Relaxed point defects in TiMgO3 (R3c)

Each is one defect in a periodic cell, named by the atoms that it adds and removes. Nearby atoms may have rearranged, and its site needn't be the most stable one. Unless it was free, the lattice is the bulk crystal's, which may come from another functional.

One Ti vacancy (Mg16O48Ti15, charge -3, atomic moments summing to 0.8 μB), relaxed in r2SCAN+rVV10:
79
Lattice="-5.0593 -8.7629 0 -10.1186 0 0 -5.0593 -2.921 -9.1281" pbc="T T T"
Ti -7.608 -7.291 -9.115
Ti -10.124 -2.948 -9.119
O -15.85 -10.162 -8.27
O -10.932 -9.913 -8.27
O -13.648 -8.657 -8.272
O -8.571 -8.657 -8.282
O -16.058 -7.488 -8.266
O -11.002 -7.537 -8.273
O -13.319 -5.826 -8.281
O -8.325 -5.83 -8.283
O -11.05 -4.308 -8.301
O -8.488 -3.09 -8.27
O -6.199 -4.398 -8.156
O -13.336 -3.168 -8.152
Mg -17.726 -10.231 -7.478
Mg -15.168 -5.815 -7.461
Mg -12.701 -10.248 -7.425
Mg -10.13 -5.842 -7.426
Ti -7.478 -4.393 -6.872
Ti -12.695 -4.278 -6.87
Ti -15.197 -8.753 -6.832
Ti -10.12 -8.764 -6.792
O -14.21 -10.096 -5.987
O -9.161 -10.129 -6.016
O -16.853 -8.936 -6.003
O -11.782 -8.927 -5.95
O -14.502 -7.248 -6.002
O -9.42 -7.244 -6.013
O -11.636 -5.744 -6.018
O -14.319 -4.576 -5.967
O -9.259 -4.583 -6.004
O -6.914 -2.819 -5.979
O -6.592 -5.757 -5.922
O -11.951 -2.825 -5.921
Mg -12.638 -7.266 -5.183
Mg -7.598 -7.298 -5.152
Mg -10.088 -2.945 -5.185
Mg -5.067 -2.933 -5.171
Ti -10.133 -5.801 -4.61
Ti -5.065 -5.85 -4.538
Ti -12.611 -1.471 -4.531
Ti -7.593 -1.454 -4.531
O -8.296 -8.697 -3.769
O -11.088 -7.187 -3.752
O -13.495 -5.999 -3.752
O -13.329 -8.708 -3.712
O -6.024 -7.199 -3.703
O -8.473 -6.019 -3.739
O -10.803 -4.31 -3.73
O -5.723 -4.312 -3.697
O -8.564 -2.838 -3.749
O -3.518 -2.796 -3.708
O -10.987 -1.62 -3.691
O -5.931 -1.643 -3.694
Mg -10.121 -8.747 -2.895
Mg -12.645 -4.376 -2.891
Mg -7.589 -4.398 -2.907
Mg -15.172 -8.757 -2.667
Ti -12.627 -7.292 -2.284
Ti -7.609 -7.3 -2.275
Ti -10.115 -2.935 -2.264
Ti -5.063 -2.908 -2.234
O -6.719 -8.63 -1.535
O -14.222 -7.394 -1.536
O -6.904 -5.755 -1.453
O -9.396 -1.509 -1.532
O -11.645 -8.667 -1.439
O -9.277 -7.477 -1.442
O -11.957 -5.754 -1.442
O -9.122 -4.307 -1.431
O -4.09 -4.28 -1.435
O -11.797 -3.105 -1.425
O -6.721 -3.08 -1.415
O -4.347 -1.401 -1.432
Mg -10.132 -5.857 -0.609
Mg -5.035 -5.936 -0.644
Mg -7.699 -1.38 -0.566
Mg -2.404 -1.397 -0.569
Ti -7.606 -4.398 -0.008

One interstitial O atom (Mg16O49Ti16, charge -2), loosely relaxed in r2SCAN+rVV10:
81
Lattice="-5.0593 -8.7629 0 -10.1186 0 0 -5.0593 -2.921 -9.1281" pbc="T T T"
Ti -10.112 -11.68 -9.118
Ti -12.663 -7.308 -9.114
Ti -7.612 -7.265 -9.074
O -15.852 -10.174 -8.319
O -10.772 -10.144 -8.319
O -13.642 -8.661 -8.296
O -8.568 -8.672 -8.276
O -16.02 -7.485 -8.258
O -13.333 -5.779 -8.27
O -11.097 -4.287 -8.312
O -13.503 -3.116 -8.286
O -8.463 -3.106 -8.3
O -11.045 -7.511 -8.24
O -5.984 -4.238 -8.25
O -8.064 -5.713 -8.07
Mg -10.045 -5.848 -7.557
Mg -17.68 -10.238 -7.48
Mg -12.649 -10.226 -7.494
Mg -15.179 -5.854 -7.37
Ti -10.099 -8.759 -6.865
Ti -15.171 -8.749 -6.841
Ti -12.631 -4.404 -6.837
Ti -7.545 -4.39 -6.755
O -11.609 -5.742 -6.054
O -6.902 -2.768 -6.072
O -14.19 -10.115 -6.017
O -9.117 -10.112 -6.012
O -16.835 -8.962 -5.997
O -11.748 -8.953 -6.026
O -14.504 -7.276 -6.011
O -9.403 -7.242 -6.034
O -9.228 -4.547 -5.977
O -11.966 -2.869 -6.011
O -6.542 -5.69 -5.915
O -14.25 -4.561 -5.929
Mg -12.635 -7.347 -5.277
Mg -7.521 -7.284 -5.176
Mg -10.118 -2.917 -5.19
Mg -5.08 -2.877 -5.231
Ti -10.116 -5.867 -4.579
Ti -7.571 -1.488 -4.559
Ti -2.544 -1.462 -4.559
Ti -5.01 -5.692 -4.299
O -13.29 -6.153 -3.892
O -6.02 -4.088 -3.945
O -13.32 -8.737 -3.738
O -8.236 -8.7 -3.73
O -11.023 -7.231 -3.743
O -6.026 -7.16 -3.685
O -8.461 -6.041 -3.727
O -10.794 -4.338 -3.73
O -8.62 -2.792 -3.724
O -3.525 -2.813 -3.717
O -11.009 -1.652 -3.719
O -5.938 -1.605 -3.724
Mg -12.669 -4.45 -2.952
Mg -15.176 -8.771 -2.916
Mg -10.1 -8.803 -2.889
Mg -7.673 -4.373 -2.909
O -4.575 -5.011 -2.533
Ti -12.656 -7.304 -2.333
Ti -7.588 -7.3 -2.264
Ti -5.082 -3.106 -2.301
Ti -10.148 -2.926 -2.27
O -11.675 -8.632 -1.465
O -14.279 -7.529 -1.46
O -9.25 -7.46 -1.457
O -4.406 -1.348 -1.463
O -6.605 -8.66 -1.433
O -6.972 -5.788 -1.41
O -12.061 -5.744 -1.433
O -9.18 -4.278 -1.442
O -11.798 -3.112 -1.443
O -6.768 -3.145 -1.448
O -9.455 -1.415 -1.444
O -4.149 -3.78 -0.763
Mg -5.011 -5.778 -0.715
Mg -10.169 -5.853 -0.61
Mg -7.579 -1.462 -0.642
Mg -2.567 -1.479 -0.601
Ti -5.035 -0.038 -0.039

One interstitial O atom (Mg16O49Ti16, charge -1, atomic moments summing to 0.9 μB), loosely relaxed in r2SCAN+rVV10:
81
Lattice="-5.0593 -8.7629 0 -10.1186 0 0 -5.0593 -2.921 -9.1281" pbc="T T T"
Ti -12.658 -7.307 -9.114
Ti -15.174 -2.93 -9.119
Ti -17.658 -7.305 -9.042
O -15.84 -10.168 -8.307
O -10.769 -10.151 -8.307
O -13.632 -8.651 -8.277
O -8.553 -8.663 -8.272
O -15.988 -7.481 -8.257
O -11.011 -7.501 -8.268
O -13.318 -5.78 -8.274
O -11.099 -4.283 -8.301
O -6.008 -4.255 -8.264
O -13.512 -3.116 -8.282
O -8.464 -3.114 -8.3
O -8.146 -5.744 -8.153
Mg -17.679 -10.241 -7.475
Mg -12.645 -10.231 -7.495
Mg -10.076 -5.844 -7.5
Mg -15.157 -5.842 -7.399
Ti -15.159 -8.752 -6.822
Ti -10.105 -8.759 -6.848
Ti -12.624 -4.396 -6.838
Ti -7.554 -4.396 -6.789
O -6.914 -2.796 -6.069
O -14.183 -10.112 -6.004
O -9.113 -10.105 -6.014
O -16.825 -8.956 -5.997
O -11.755 -8.95 -6.019
O -14.513 -7.253 -5.977
O -9.417 -7.244 -6.018
O -11.621 -5.738 -6.033
O -6.556 -5.722 -5.97
O -14.262 -4.568 -5.963
O -9.225 -4.56 -5.984
O -11.964 -2.865 -6.01
Mg -5.071 -2.887 -5.259
Mg -12.633 -7.329 -5.237
Mg -7.542 -7.291 -5.176
Mg -10.114 -2.925 -5.188
Ti -10.118 -5.858 -4.562
Ti -7.585 -1.482 -4.563
Ti -2.534 -1.464 -4.557
Ti -5.02 -5.736 -4.396
O -6 -4.153 -3.987
O -13.356 -6.107 -3.85
O -13.312 -8.725 -3.73
O -8.236 -8.702 -3.727
O -11.053 -7.216 -3.729
O -6.02 -7.149 -3.693
O -8.464 -6.049 -3.721
O -10.788 -4.332 -3.723
O -8.602 -2.795 -3.727
O -3.526 -2.818 -3.735
O -11.002 -1.651 -3.719
O -5.932 -1.62 -3.729
Mg -15.174 -8.768 -2.912
Mg -10.104 -8.79 -2.894
Mg -12.663 -4.41 -2.921
Mg -7.655 -4.39 -2.911
O -4.673 -4.898 -2.427
Ti -5.12 -3.015 -2.352
Ti -12.654 -7.309 -2.308
Ti -7.594 -7.308 -2.261
Ti -10.128 -2.921 -2.266
O -11.678 -8.631 -1.45
O -14.287 -7.509 -1.454
O -9.253 -7.48 -1.451
O -6.763 -3.133 -1.46
O -4.418 -1.368 -1.462
O -6.602 -8.659 -1.438
O -6.99 -5.799 -1.399
O -12.049 -5.74 -1.426
O -9.16 -4.277 -1.439
O -11.759 -3.109 -1.431
O -9.445 -1.401 -1.442
O -4.054 -3.834 -0.912
Mg -5.052 -5.817 -0.658
Mg -10.136 -5.86 -0.617
Mg -7.581 -1.463 -0.634
Mg -2.564 -1.487 -0.622
Ti -5.041 -0.03 -0.022

One interstitial Mg atom (Mg17O48Ti16, charge +2), loosely relaxed in r2SCAN+rVV10:
81
Lattice="-5.0593 -8.7629 0 -10.1186 0 0 -5.0593 -2.921 -9.1281" pbc="T T T"
Ti -15.168 -11.667 -9.101
Ti -10.11 -11.663 -9.114
Ti -12.632 -7.286 -9.113
Ti -7.581 -7.294 -9.113
O -15.836 -10.143 -8.269
O -13.61 -8.645 -8.321
O -16.046 -7.498 -8.316
O -13.279 -5.752 -8.317
O -8.266 -5.766 -8.321
O -11.092 -4.249 -8.27
O -6.054 -4.232 -8.317
O -13.504 -3.072 -8.318
O -8.452 -3.091 -8.267
O -10.753 -10.179 -8.17
O -8.548 -8.594 -8.173
O -11.022 -7.475 -8.167
Mg -15.164 -5.828 -7.698
Mg -17.712 -10.21 -7.445
Mg -12.631 -10.193 -7.445
Mg -10.097 -5.84 -7.443
Ti -15.187 -8.795 -6.868
Ti -12.583 -4.359 -6.869
Ti -7.611 -4.322 -6.868
Ti -10.106 -8.747 -6.68
O -14.454 -7.203 -6.108
O -6.597 -5.755 -6.104
O -14.328 -4.52 -6.105
O -14.175 -10.078 -5.993
O -16.797 -8.94 -5.98
O -11.656 -5.682 -5.979
O -9.225 -4.558 -5.994
O -6.928 -2.858 -5.981
O -11.978 -2.843 -5.994
O -9.109 -10.095 -5.925
O -11.773 -8.938 -5.925
O -9.437 -7.211 -5.925
Mg -12.639 -7.269 -5.164
Mg -7.562 -7.296 -5.162
Mg -10.106 -2.905 -5.182
Mg -5.063 -2.913 -5.164
Ti -15.171 -5.826 -4.971
Ti -12.656 -10.201 -4.525
Ti -10.092 -5.814 -4.527
Ti -12.635 -1.464 -4.526
O -5.98 -7.116 -3.758
O -13.581 -5.994 -3.756
O -5.696 -4.374 -3.76
O -13.311 -8.677 -3.688
O -8.22 -8.673 -3.687
O -11.113 -7.154 -3.689
O -8.442 -6.011 -3.687
O -10.755 -4.296 -3.709
O -8.579 -2.773 -3.708
O -3.509 -2.797 -3.692
O -10.988 -1.651 -3.705
O -5.926 -1.656 -3.684
Mg -15.187 -8.768 -2.935
Mg -10.105 -8.747 -2.909
Mg -12.608 -4.374 -2.936
Mg -7.583 -4.338 -2.937
Mg -5.044 -5.828 -2.537
Ti -12.593 -7.302 -2.27
Ti -7.61 -7.315 -2.266
Ti -10.105 -2.905 -2.266
Ti -5.052 -2.86 -2.268
O -14.35 -7.335 -1.458
O -6.759 -5.778 -1.46
O -4.149 -4.367 -1.458
O -11.644 -8.627 -1.421
O -6.586 -8.614 -1.442
O -9.232 -7.475 -1.422
O -11.981 -5.768 -1.442
O -9.093 -4.248 -1.437
O -11.774 -3.114 -1.441
O -6.687 -3.101 -1.443
O -9.449 -1.359 -1.438
O -4.381 -1.377 -1.42
Mg -10.106 -5.819 -0.643
Mg -7.582 -1.451 -0.644
Mg -2.508 -1.45 -0.645
Mg -5.052 -5.828 -0.227

One interstitial Mg atom (Mg17O48Ti16, charge +1, atomic moments summing to 0.9 μB), loosely relaxed in r2SCAN+rVV10:
81
Lattice="-5.0593 -8.7629 0 -10.1186 0 0 -5.0593 -2.921 -9.1281" pbc="T T T"
Ti -15.166 -11.669 -9.111
Ti -10.11 -11.664 -9.115
Ti -12.63 -7.287 -9.116
Ti -7.581 -7.292 -9.115
O -15.836 -10.145 -8.278
O -13.606 -8.649 -8.322
O -16.043 -7.493 -8.32
O -13.287 -5.753 -8.318
O -8.272 -5.768 -8.323
O -11.091 -4.246 -8.268
O -6.049 -4.237 -8.32
O -13.501 -3.066 -8.323
O -8.444 -3.092 -8.279
O -10.756 -10.176 -8.174
O -8.546 -8.599 -8.177
O -11.017 -7.473 -8.173
Mg -15.166 -5.828 -7.656
Mg -17.7 -10.21 -7.444
Mg -12.634 -10.204 -7.446
Mg -10.102 -5.833 -7.442
Ti -15.178 -8.782 -6.865
Ti -12.595 -4.362 -6.867
Ti -7.603 -4.335 -6.862
Ti -10.105 -8.747 -6.686
O -14.438 -7.233 -6.102
O -6.625 -5.755 -6.109
O -14.311 -4.493 -6.101
O -14.164 -10.097 -5.996
O -16.803 -8.936 -5.98
O -11.655 -5.692 -5.978
O -9.243 -4.557 -5.999
O -6.921 -2.858 -5.98
O -11.972 -2.823 -5.99
O -9.115 -10.097 -5.928
O -11.771 -8.934 -5.932
O -9.432 -7.212 -5.93
Mg -12.638 -7.271 -5.158
Mg -7.557 -7.295 -5.157
Mg -10.108 -2.906 -5.191
Mg -5.063 -2.918 -5.156
Ti -15.163 -5.823 -4.98
Ti -12.662 -10.204 -4.538
Ti -10.092 -5.811 -4.536
Ti -12.628 -1.469 -4.54
O -13.313 -8.683 -3.692
O -8.231 -8.68 -3.692
O -11.102 -7.16 -3.694
O -6.017 -7.137 -3.72
O -13.547 -6.01 -3.722
O -8.447 -6.004 -3.69
O -10.758 -4.293 -3.707
O -5.704 -4.329 -3.718
O -8.581 -2.777 -3.706
O -3.504 -2.795 -3.69
O -10.983 -1.649 -3.702
O -5.929 -1.641 -3.692
Mg -15.185 -8.765 -2.932
Mg -10.107 -8.748 -2.901
Mg -12.609 -4.373 -2.934
Mg -7.585 -4.34 -2.93
Mg -5.051 -5.825 -2.562
Ti -12.597 -7.284 -2.284
Ti -7.593 -7.324 -2.285
Ti -10.107 -2.904 -2.267
Ti -5.068 -2.874 -2.286
O -14.358 -7.336 -1.455
O -4.144 -4.373 -1.455
O -11.647 -8.624 -1.426
O -6.586 -8.625 -1.435
O -9.229 -7.471 -1.428
O -11.972 -5.763 -1.44
O -6.76 -5.772 -1.449
O -9.098 -4.249 -1.438
O -11.777 -3.108 -1.441
O -6.7 -3.094 -1.434
O -9.446 -1.36 -1.44
O -4.386 -1.38 -1.427
Mg -10.103 -5.826 -0.639
Mg -7.579 -1.443 -0.641
Mg -2.518 -1.448 -0.638
Mg -5.048 -5.829 -0.237

One interstitial Ti atom (Mg16O48Ti17, charge +4), loosely relaxed in r2SCAN+rVV10:
81
Lattice="-5.0593 -8.7629 0 -10.1186 0 0 -5.0593 -2.921 -9.1281" pbc="T T T"
Ti -12.683 -7.287 -9.031
Ti -7.589 -7.343 -9.03
Ti -10.086 -2.902 -9.031
O -10.768 -10.228 -8.278
O -6.002 -4.219 -8.273
O -13.585 -3.096 -8.273
O -15.807 -10.151 -8.207
O -8.585 -8.666 -8.184
O -13.664 -8.62 -8.207
O -16.064 -7.531 -8.204
O -11.004 -7.513 -8.189
O -13.326 -5.766 -8.181
O -8.234 -5.78 -8.191
O -11.119 -4.245 -8.195
O -8.446 -3.109 -8.18
Mg -17.669 -10.248 -7.493
Mg -12.648 -10.184 -7.495
Mg -15.215 -5.868 -7.493
Mg -10.121 -5.843 -7.408
Mg -5.06 -2.927 -7.113
Ti -15.178 -8.763 -6.808
Ti -10.151 -8.697 -6.807
Ti -12.574 -4.389 -6.807
Ti -7.628 -4.448 -6.804
O -16.858 -8.971 -5.951
O -11.77 -8.976 -5.965
O -14.513 -7.208 -5.951
O -6.583 -5.714 -5.963
O -12 -2.852 -5.965
O -9.265 -10.284 -5.92
O -14.16 -10.121 -5.948
O -9.473 -7.248 -5.923
O -11.656 -5.703 -5.924
O -9.226 -4.586 -5.926
O -14.386 -4.37 -5.925
O -6.703 -2.887 -5.921
Mg -12.622 -7.309 -5.162
Mg -7.598 -7.284 -5.16
Mg -10.134 -2.947 -5.159
Ti -5.061 -2.922 -4.684
Ti -17.649 -10.163 -4.55
Ti -12.738 -10.211 -4.55
Ti -15.149 -5.925 -4.546
Ti -10.12 -5.843 -4.473
O -13.289 -8.696 -3.704
O -8.272 -8.713 -3.707
O -6.064 -7.169 -3.704
O -13.524 -6.013 -3.703
O -8.56 -2.815 -3.706
O -11.001 -1.673 -3.702
O -11.111 -7.187 -3.649
O -8.462 -6.036 -3.645
O -10.785 -4.316 -3.646
O -5.711 -4.313 -3.594
O -3.534 -2.796 -3.594
O -5.934 -1.669 -3.589
Mg -15.177 -8.766 -3.066
Mg -10.097 -8.759 -2.823
Mg -12.652 -4.406 -2.823
Mg -7.606 -4.371 -2.825
Ti -12.584 -7.307 -2.242
Ti -7.618 -7.251 -2.241
Ti -10.15 -2.976 -2.24
Ti -5.058 -2.925 -1.959
O -6.607 -8.689 -1.492
O -14.335 -7.466 -1.491
O -9.412 -1.383 -1.492
O -11.65 -8.631 -1.365
O -9.227 -7.503 -1.366
O -11.996 -5.79 -1.365
O -6.94 -5.779 -1.366
O -9.129 -4.246 -1.362
O -11.765 -3.127 -1.364
O -4.068 -4.294 -1.305
O -6.739 -3.1 -1.306
O -4.369 -1.385 -1.304
Mg -10.118 -5.847 -0.585
Mg -5.081 -5.871 -0.548
Mg -2.496 -1.47 -0.545
Mg -7.6 -1.433 -0.549
Ti -15.177 -8.764 -0.38

One interstitial Ti atom (Mg16O48Ti17, charge +3, atomic moments summing to 0.9 μB), loosely relaxed in r2SCAN+rVV10:
81
Lattice="-5.0593 -8.7629 0 -10.1186 0 0 -5.0593 -2.921 -9.1281" pbc="T T T"
Ti -12.67 -7.281 -9.042
Ti -7.601 -7.336 -9.042
Ti -10.088 -2.919 -9.044
O -10.764 -10.231 -8.263
O -5.998 -4.213 -8.261
O -13.593 -3.096 -8.261
O -15.808 -10.157 -8.218
O -8.585 -8.667 -8.187
O -13.658 -8.621 -8.217
O -16.067 -7.526 -8.212
O -11.001 -7.514 -8.193
O -13.328 -5.765 -8.187
O -8.233 -5.776 -8.195
O -11.122 -4.25 -8.199
O -8.446 -3.109 -8.184
Mg -17.664 -10.245 -7.485
Mg -12.653 -10.184 -7.483
Mg -15.214 -5.871 -7.484
Mg -10.118 -5.845 -7.418
Mg -5.06 -2.925 -7.064
Ti -15.176 -8.765 -6.81
Ti -10.143 -8.709 -6.796
Ti -12.586 -4.39 -6.798
Ti -7.624 -4.436 -6.795
O -14.164 -10.114 -5.955
O -16.852 -8.973 -5.959
O -11.771 -8.967 -5.968
O -14.515 -7.212 -5.959
O -6.59 -5.718 -5.966
O -11.991 -2.854 -5.97
O -9.244 -10.25 -5.92
O -9.465 -7.242 -5.928
O -11.654 -5.712 -5.93
O -9.236 -4.583 -5.93
O -14.369 -4.4 -5.922
O -6.741 -2.886 -5.924
Mg -12.632 -7.308 -5.161
Mg -7.594 -7.293 -5.16
Mg -10.128 -2.937 -5.16
Ti -5.061 -2.925 -4.646
Ti -17.662 -10.176 -4.539
Ti -12.718 -10.21 -4.537
Ti -15.158 -5.913 -4.538
Ti -10.118 -5.844 -4.483
O -13.303 -8.686 -3.707
O -8.272 -8.706 -3.703
O -11.11 -7.185 -3.651
O -6.065 -7.185 -3.707
O -13.52 -6.016 -3.699
O -8.565 -2.817 -3.704
O -10.99 -1.669 -3.703
O -8.463 -6.035 -3.648
O -5.736 -4.375 -3.582
O -10.783 -4.318 -3.649
O -3.465 -2.79 -3.585
O -5.977 -1.614 -3.58
Mg -15.178 -8.768 -3.058
Mg -10.099 -8.754 -2.818
Mg -12.646 -4.408 -2.817
Mg -7.61 -4.374 -2.817
Ti -12.592 -7.305 -2.248
Ti -7.616 -7.258 -2.247
Ti -10.146 -2.971 -2.248
Ti -5.058 -2.925 -2.052
O -6.608 -8.69 -1.482
O -14.337 -7.463 -1.482
O -9.41 -1.382 -1.485
O -11.661 -8.625 -1.362
O -9.229 -7.496 -1.371
O -11.991 -5.792 -1.37
O -6.941 -5.792 -1.362
O -9.136 -4.25 -1.368
O -11.753 -3.122 -1.361
O -4.056 -4.289 -1.31
O -6.742 -3.113 -1.315
O -4.377 -1.374 -1.317
Mg -5.077 -5.858 -0.55
Mg -10.118 -5.847 -0.578
Mg -2.508 -1.473 -0.55
Mg -7.591 -1.443 -0.553
Ti -15.177 -8.765 -0.363

O in place of one Mg atom (Mg15O49Ti16, charge +2, atomic moments summing to 1.7 μB), loosely relaxed in r2SCAN+rVV10:
80
Lattice="-5.0593 -8.7629 0 -10.1186 0 0 -5.0593 -2.921 -9.1281" pbc="T T T"
Ti -10.128 -11.674 -9.103
Ti -17.728 -7.391 -9.124
O -15.78 -10.166 -8.25
O -10.822 -10.132 -8.282
O -13.661 -8.588 -8.273
O -10.995 -7.456 -8.275
O -13.302 -5.755 -8.3
O -6.038 -4.269 -8.255
O -11.097 -4.249 -8.258
O -8.601 -8.687 -8.214
O -16.092 -7.526 -8.239
O -8.242 -5.782 -8.238
O -13.545 -3.112 -8.218
O -8.42 -3.106 -8.227
Mg -17.633 -10.245 -7.538
Mg -12.696 -10.154 -7.522
Mg -15.183 -5.894 -7.522
Mg -10.109 -5.813 -7.471
Ti -10.298 -8.6 -6.951
Ti -7.599 -4.549 -6.943
Ti -12.528 -4.372 -6.908
Ti -15.194 -8.789 -6.806
O -14.138 -10.126 -6.007
O -16.892 -9.03 -6.011
O -11.829 -8.873 -5.983
O -9.46 -7.269 -5.997
O -14.519 -7.233 -5.968
O -11.619 -5.704 -6.005
O -6.6 -5.719 -5.966
O -14.214 -4.88 -6.009
O -9.188 -4.554 -5.993
O -12.055 -2.856 -5.969
O -6.59 -2.705 -6.007
O -9.588 -10.36 -5.929
O -5.21 -2.769 -5.858
Mg -7.589 -7.361 -5.173
Mg -10.076 -2.919 -5.175
Mg -12.68 -7.228 -5.138
Ti -12.614 -10.133 -4.454
Ti -10.111 -5.843 -4.515
Ti -5.103 -5.82 -4.459
Ti -12.617 -1.545 -4.454
O -8.286 -8.749 -3.751
O -13.336 -8.651 -3.663
O -11.118 -7.156 -3.686
O -6.078 -7.218 -3.695
O -8.462 -6.051 -3.701
O -13.544 -6.021 -3.652
O -10.763 -4.308 -3.708
O -8.536 -2.784 -3.742
O -10.962 -1.654 -3.683
O -5.731 -4.366 -3.602
O -3.453 -2.795 -3.574
O -6.003 -1.569 -3.557
Mg -15.186 -8.754 -2.872
Mg -10.107 -8.731 -2.872
Mg -12.629 -4.4 -2.866
Mg -7.603 -4.373 -2.91
Ti -7.574 -7.303 -2.265
Ti -10.115 -2.91 -2.25
Ti -5.055 -2.913 -2.33
Ti -12.66 -7.304 -2.234
O -6.595 -8.653 -1.418
O -11.66 -8.598 -1.372
O -14.308 -7.496 -1.388
O -9.233 -7.496 -1.414
O -11.984 -5.771 -1.38
O -6.939 -5.795 -1.411
O -9.123 -4.271 -1.428
O -4.056 -4.24 -1.364
O -11.728 -3.126 -1.388
O -6.705 -3.127 -1.412
O -9.447 -1.39 -1.411
O -4.399 -1.388 -1.377
Mg -5.074 -5.837 -0.664
Mg -7.569 -1.453 -0.655
Mg -2.512 -1.479 -0.661
Mg -10.113 -5.853 -0.607
Ti -7.648 -4.344 -0.047
Ti -4.985 -0.005 -0.006

O in place of one Mg atom (Mg15O49Ti16, charge -2), loosely relaxed in r2SCAN+rVV10:
80
Lattice="-5.0593 -8.7629 0 -10.1186 0 0 -5.0593 -2.921 -9.1281" pbc="T T T"
Ti -12.649 -7.306 -9.104
Ti -7.622 -7.33 -9.1
Ti -10.117 -2.978 -9.111
Ti -5.072 -2.919 -9.07
O -10.891 -10.129 -8.386
O -15.816 -10.184 -8.303
O -8.59 -8.689 -8.309
O -13.647 -8.649 -8.297
O -16.069 -7.5 -8.281
O -13.325 -5.787 -8.278
O -8.272 -5.81 -8.267
O -11.106 -4.291 -8.258
O -6.051 -4.274 -8.251
O -13.522 -3.1 -8.25
O -8.462 -3.14 -8.286
O -11.005 -7.524 -8.25
Mg -17.616 -10.234 -7.506
Mg -12.727 -10.237 -7.457
Mg -15.186 -5.871 -7.437
Mg -10.126 -5.893 -7.427
Ti -10.214 -8.863 -6.827
Ti -15.173 -8.764 -6.808
Ti -12.683 -4.39 -6.771
Ti -7.594 -4.377 -6.803
O -10.067 -10.645 -6.059
O -14.251 -10.113 -5.994
O -8.792 -9.943 -6.015
O -16.802 -8.947 -5.985
O -11.9 -8.904 -6.009
O -14.527 -7.264 -5.988
O -9.492 -7.3 -5.967
O -11.67 -5.753 -5.974
O -6.611 -5.732 -5.967
O -14.256 -4.7 -5.974
O -9.267 -4.619 -5.989
O -7.142 -2.858 -5.979
O -11.947 -2.889 -5.948
Mg -12.707 -7.296 -5.151
Mg -7.598 -7.344 -5.173
Mg -10.075 -2.946 -5.159
Ti -10.129 -5.878 -4.556
Ti -5.078 -5.731 -4.549
Ti -12.627 -1.541 -4.465
Ti -7.488 -1.504 -4.541
O -13.312 -8.711 -3.698
O -8.24 -8.73 -3.679
O -11.116 -7.204 -3.691
O -6.052 -7.175 -3.705
O -8.475 -6.052 -3.708
O -13.54 -6.032 -3.685
O -10.776 -4.343 -3.697
O -8.566 -2.81 -3.685
O -10.939 -1.659 -3.68
O -5.761 -4.36 -3.589
O -3.441 -2.798 -3.58
O -5.993 -1.589 -3.539
Mg -15.162 -8.754 -2.908
Mg -10.093 -8.751 -2.855
Mg -12.63 -4.421 -2.86
Mg -7.621 -4.399 -2.869
Ti -12.663 -7.337 -2.272
Ti -7.557 -7.326 -2.272
Ti -10.104 -2.915 -2.251
Ti -5.074 -2.928 -2.342
O -6.594 -8.683 -1.431
O -11.67 -8.643 -1.391
O -14.311 -7.506 -1.42
O -9.23 -7.5 -1.436
O -11.978 -5.804 -1.431
O -6.935 -5.789 -1.43
O -9.134 -4.279 -1.421
O -4.067 -4.262 -1.415
O -11.749 -3.121 -1.412
O -6.708 -3.131 -1.389
O -9.446 -1.402 -1.392
O -4.396 -1.406 -1.404
Mg -10.12 -5.865 -0.609
Mg -5.069 -5.838 -0.638
Mg -7.582 -1.48 -0.592
Mg -2.535 -1.496 -0.605

O in place of one Mg atom (Mg15O49Ti16, charge -4), loosely relaxed in r2SCAN+rVV10:
80
Lattice="-5.0593 -8.7629 0 -10.1186 0 0 -5.0593 -2.921 -9.1281" pbc="T T T"
Ti -10.167 -2.983 -9.092
O -13.648 -8.67 -8.355
O -10.808 -10.163 -8.306
O -15.906 -10.149 -8.309
O -8.592 -8.673 -8.314
O -16.073 -7.495 -8.337
O -10.999 -7.486 -8.316
O -13.347 -5.791 -8.331
O -8.277 -5.802 -8.319
O -6.077 -4.283 -8.342
O -13.575 -3.087 -8.267
O -8.458 -3.114 -8.318
O -11.232 -4.207 -8.104
Mg -12.678 -10.205 -7.499
Mg -15.201 -5.887 -7.512
Mg -10.161 -5.826 -7.504
Mg -17.706 -10.22 -7.401
Ti -15.193 -8.786 -6.87
Ti -7.591 -4.343 -6.861
Ti -10.101 -8.796 -6.837
Ti -12.707 -4.366 -6.775
O -16.808 -8.93 -6.055
O -14.515 -7.286 -6.057
O -9.46 -7.199 -6.066
O -14.351 -4.728 -6.098
O -14.214 -10.123 -6.035
O -9.097 -9.983 -5.96
O -11.786 -8.958 -6.022
O -11.699 -5.753 -5.987
O -6.631 -5.719 -6.042
O -9.276 -4.549 -6.049
O -12.036 -2.846 -5.953
O -7.026 -2.847 -6.034
Mg -7.551 -7.315 -5.267
Mg -12.699 -7.338 -5.207
Mg -10.161 -2.891 -5.194
Ti -10.118 -5.868 -4.598
Ti -5.065 -5.682 -4.598
Ti -7.493 -1.537 -4.592
Ti -2.768 -1.616 -4.386
O -3.577 -3.289 -4.025
O -8.28 -8.494 -3.877
O -13.318 -8.739 -3.759
O -6.033 -7.159 -3.775
O -8.483 -5.96 -3.751
O -10.787 -4.341 -3.755
O -11.093 -7.213 -3.739
O -13.537 -6.09 -3.748
O -8.583 -2.807 -3.747
O -11.038 -1.688 -3.725
O -5.802 -4.389 -3.612
O -5.966 -1.596 -3.609
Mg -15.199 -8.774 -2.998
Mg -10.045 -8.779 -2.88
Mg -12.613 -4.493 -2.922
Mg -7.616 -4.37 -2.877
O -3.404 -1.592 -2.578
Ti -4.879 -2.885 -2.495
Ti -7.573 -7.335 -2.38
Ti -12.681 -7.348 -2.314
Ti -10.135 -2.914 -2.308
O -6.585 -8.64 -1.484
O -9.237 -7.575 -1.458
O -14.333 -7.491 -1.466
O -11.969 -5.826 -1.484
O -6.948 -5.83 -1.462
O -9.185 -4.302 -1.486
O -4.026 -4.287 -1.469
O -9.438 -1.402 -1.458
O -11.731 -8.623 -1.413
O -11.728 -3.167 -1.424
O -6.781 -3.192 -1.446
O -4.872 -1.561 -1.004
Mg -5.083 -5.826 -0.666
Mg -2.626 -1.477 -0.739
Mg -10.113 -5.898 -0.64
Mg -7.543 -1.514 -0.628
Ti -7.573 -4.347 -0.066
Ti -2.56 -4.394 -0.029
Ti -0.017 -0.013 -0.01
